Relaxed surfaces of C3Ta4Pt2 (P-3m1)

Miller indices refer to the conventional cell with roughly a = 3.1 Å, c = 13.8 Å. A slab's termination, or an adsorbate's site, needn't be the most stable one. Unless it was free, the lattice is the bulk crystal's, which may come from another functional.

A (0001) slab (3 C, 2 Pt and 4 Ta atoms), relaxed in r2SCAN:
9
Lattice="3.1114 0 0 -1.5557 2.6945 0 0 0 26.6829" pbc="T T F"
Pt 1.556 0.898 7.5
Ta 0 0 9.498
C 0 1.796 10.713
Ta 1.556 0.898 12.004
C 0 0 13.341
Ta 0 1.796 14.678
C 1.556 0.898 15.97
Ta 0 0 17.185
Pt 0 1.796 19.183
